Relaxed structures: P63/mmc TiSe(10-10) on Fm-3m CaF2(111)

4 cells of TiSe(10-10) on 7 of CaF2(111), with [1-210] along [1-21]; the film is strained by −0.6% and −2.7% in the plane and +1.2% along its normal. The learned potential PET-MAD placed the film on the substrate, for up to three pairs of terminations. DFT then relaxed up to 6 Å on each side of the interface, with the rest of the substrate held and the rest of the film rigid, and the same atoms of each slab alone.

The interface (42 Ca, 84 F, 32 Se and 32 Ti atoms), relaxed in r2SCAN+rVV10:
190
Lattice="0 6.6465 0 -13.4308 -3.3233 0 0 0 43.2" pbc="T T F"
F -13.427 -3.321 6.505
F -11.508 0.002 6.505
F -7.67 0.002 6.505
F -3.833 0.002 6.505
F -9.589 3.325 6.505
F -5.752 3.325 6.505
F -1.914 3.325 6.505
Ca -11.51 -2.217 7.314
Ca -13.429 1.106 7.314
Ca -9.591 1.106 7.314
Ca -5.754 1.106 7.314
Ca -1.917 1.106 7.314
Ca -7.673 4.429 7.314
Ca -3.835 4.429 7.314
F -13.426 -1.108 8.105
F -9.589 -1.108 8.105
F -5.752 -1.108 8.105
F -11.508 2.216 8.105
F -7.67 2.216 8.105
F -3.833 2.216 8.105
F -1.914 5.539 8.105
F -11.512 -2.216 9.647
F -9.593 1.107 9.647
F -5.756 1.107 9.647
F -1.918 1.107 9.647
F -7.674 4.431 9.647
F -3.837 4.431 9.647
F 0 4.43 9.647
Ca -9.597 -1.108 10.431
Ca -5.76 -1.108 10.431
Ca -11.516 2.215 10.431
Ca -7.678 2.215 10.431
Ca -3.841 2.215 10.431
Ca -0.004 2.215 10.431
Ca -1.922 5.538 10.431
F -11.512 -0.002 11.219
F -7.675 -0.002 11.219
F -3.837 -0.002 11.219
F -9.593 3.322 11.219
F -5.756 3.322 11.219
F -1.919 3.322 11.219
F 0 6.645 11.219
F -9.593 -1.108 12.79
F -5.756 -1.108 12.79
F -11.512 2.216 12.79
F -7.675 2.216 12.79
F -3.837 2.216 12.79
F 0 2.215 12.79
F -1.919 5.539 12.79
Ca -11.512 0 13.574
Ca -7.675 0 13.574
Ca -3.837 0 13.574
Ca 0 0 13.574
Ca -9.593 3.323 13.574
Ca -5.756 3.323 13.574
Ca -1.919 3.323 13.574
F -11.512 -2.216 14.357
F -9.593 1.108 14.357
F -5.756 1.108 14.357
F -1.919 1.108 14.357
F -7.675 4.431 14.357
F -3.837 4.431 14.357
F 0 4.431 14.357
F -11.512 0 15.924
F -7.675 0 15.924
F -3.837 0 15.924
F 0 0 15.924
F -9.593 3.323 15.924
F -5.756 3.323 15.924
F -1.919 3.323 15.924
Ca -11.512 -2.216 16.707
Ca -9.593 1.108 16.707
Ca -5.756 1.108 16.707
Ca -1.919 1.108 16.707
Ca -7.675 4.431 16.707
Ca -3.837 4.431 16.707
Ca 0 4.431 16.707
F -9.593 -1.108 17.49
F -5.756 -1.108 17.49
F -11.512 2.216 17.49
F -7.675 2.216 17.49
F -3.837 2.216 17.49
F 0 2.215 17.49
F -1.919 5.539 17.49
F -11.512 -2.189 19.033
F -5.717 1.062 19.038
F -7.684 4.391 19.038
F -3.828 4.414 19.03
F -0.004 4.472 19.047
F -9.622 1.128 19.057
F -1.907 1.111 19.055
Ca -9.573 -1.101 19.813
Ca -11.496 2.237 19.831
Ca -7.693 2.182 19.813
Ca -3.806 2.16 19.83
Ca -0.024 2.285 19.794
Ca -1.934 5.532 19.833
Ca -5.746 -1.124 19.864
F -7.65 -0.032 20.508
F -5.728 3.242 20.486
F -13.382 -3.235 20.557
F -3.782 -0.096 20.647
F -11.584 0.013 20.602
F -1.948 3.378 20.628
F -9.647 3.374 20.665
F -9.643 -0.835 22.087
F -7.884 2.035 22.132
F -3.604 2.003 22.209
F -0.145 2.412 22.222
F -11.542 2.119 22.273
F -1.66 5.619 22.284
F -5.708 0.586 22.439
F -7.28 4.521 22.389
F -4.196 4.476 22.601
Ca -5.764 2.895 22.674
Ca -13.292 -3.083 22.773
Ca -11.512 -0.018 22.933
Ca -7.784 -0.055 22.982
Ca -2.122 3.43 23.034
Ca -9.4 3.486 22.981
Ca -3.673 -0.104 23.128
F -11.396 -2.164 23.368
F -9.183 1.329 24.438
F -2.266 1.345 24.396
F -8.968 -1.625 24.587
F -2.633 4.9 24.724
Se -13.261 -0.177 25.395
Se -6.217 -0.194 25.408
Se -6.563 3.106 25.416
Se -13.14 3.05 25.478
Ti -8.166 -1.622 26.434
Ti -8.216 1.234 26.37
Ti -1.542 1.243 26.422
Ti -1.566 4.992 26.487
Ti -11.818 -1.872 26.793
Ti -11.801 1.438 26.841
Ti -5.089 1.578 26.841
Ti -5.063 4.662 26.811
Se -9.878 3.124 27.316
Se -10.001 -0.221 27.386
Se -3.153 3.103 27.38
Se -3.344 -0.19 27.453
Se -0.106 1.447 28.53
Se -6.838 1.452 28.535
Se -6.78 4.773 28.555
Se -0.097 4.771 28.562
Ti -11.737 -0.213 29.303
Ti -11.704 3.113 29.255
Ti -5.005 3.09 29.29
Ti -5.038 -0.187 29.394
Ti -8.435 -0.244 29.47
Ti -1.732 -0.209 29.475
Ti -8.43 3.14 29.577
Ti -1.706 3.104 29.598
Se -10.145 -1.872 30.508
Se -10.125 1.447 30.5
Se -3.406 1.45 30.528
Se -3.417 4.771 30.516
Se -6.72 -0.215 31.523
Se -6.72 3.109 31.523
Se -0.005 3.109 31.523
Se -0.005 6.432 31.523
Ti -11.8 -1.877 32.571
Ti -8.358 -1.876 32.571
Ti -11.8 1.446 32.571
Ti -8.358 1.447 32.571
Ti -5.085 1.446 32.571
Ti -1.643 1.447 32.571
Ti -5.085 4.769 32.571
Ti -1.643 4.77 32.571
Se -10.08 -0.215 33.4
Se -3.365 -0.215 33.4
Se -10.08 3.108 33.4
Se -3.365 3.108 33.4
Se -6.723 1.45 34.68
Se -0.008 1.45 34.68
Se -6.723 4.774 34.68
Se -0.008 4.774 34.68
Ti -11.561 -0.212 35.318
Ti -8.598 -0.21 35.316
Ti -4.845 -0.212 35.318
Ti -1.882 -0.21 35.316
Ti -11.561 3.111 35.318
Ti -8.598 3.113 35.316
Ti -4.845 3.111 35.318
Ti -1.882 3.113 35.316
Se -10.079 -1.873 36.641
Se -10.079 1.45 36.641
Se -3.363 1.45 36.641
Se -3.363 4.773 36.641

The strained slab of P63/mmc TiSe(10-10) alone (32 Se and 32 Ti atoms), relaxed in r2SCAN+rVV10:
64
Lattice="0 6.6465 0 -13.4308 -3.3233 0 0 0 25.6" pbc="T T F"
Se -13.284 -0.295 7.178
Se -6.569 -0.295 7.178
Se -13.284 3.028 7.178
Se -6.569 3.028 7.178
Ti -11.761 -1.958 8.451
Ti -8.092 -1.956 8.45
Ti -11.761 1.365 8.451
Ti -8.092 1.368 8.45
Ti -5.046 1.365 8.451
Ti -1.377 1.368 8.45
Ti -5.046 4.689 8.451
Ti -1.377 4.691 8.451
Se -9.926 -0.295 9.111
Se -3.211 -0.295 9.111
Se -9.926 3.028 9.111
Se -3.211 3.028 9.111
Se -13.285 -1.957 10.361
Se -13.285 1.366 10.361
Se -6.569 1.366 10.361
Se -6.569 4.689 10.361
Ti -11.565 -0.296 11.171
Ti -8.288 -0.295 11.173
Ti -4.85 -0.296 11.171
Ti -1.573 -0.295 11.173
Ti -11.565 3.028 11.171
Ti -8.288 3.028 11.173
Ti -4.85 3.028 11.171
Ti -1.573 3.028 11.173
Se -9.927 -1.957 12.269
Se -9.927 1.366 12.269
Se -3.212 1.366 12.269
Se -3.212 4.689 12.269
Se -13.284 -0.295 13.285
Se -6.568 -0.295 13.285
Se -13.284 3.029 13.285
Se -6.568 3.029 13.285
Ti -11.648 -1.957 14.333
Ti -8.206 -1.956 14.333
Ti -11.648 1.366 14.333
Ti -8.206 1.367 14.333
Ti -4.933 1.366 14.333
Ti -1.49 1.367 14.333
Ti -4.933 4.689 14.333
Ti -1.49 4.69 14.333
Se -9.928 -0.295 15.162
Se -3.213 -0.295 15.162
Se -9.928 3.028 15.162
Se -3.213 3.028 15.162
Se -13.286 -1.953 16.442
Se -13.286 1.37 16.442
Se -6.571 1.37 16.442
Se -6.571 4.694 16.442
Ti -11.409 -0.293 17.08
Ti -8.445 -0.29 17.077
Ti -4.693 -0.293 17.08
Ti -1.73 -0.29 17.077
Ti -11.409 3.031 17.08
Ti -8.445 3.033 17.077
Ti -4.693 3.031 17.08
Ti -1.73 3.033 17.077
Se -9.927 -1.953 18.402
Se -9.927 1.37 18.402
Se -3.211 1.37 18.402
Se -3.211 4.693 18.402
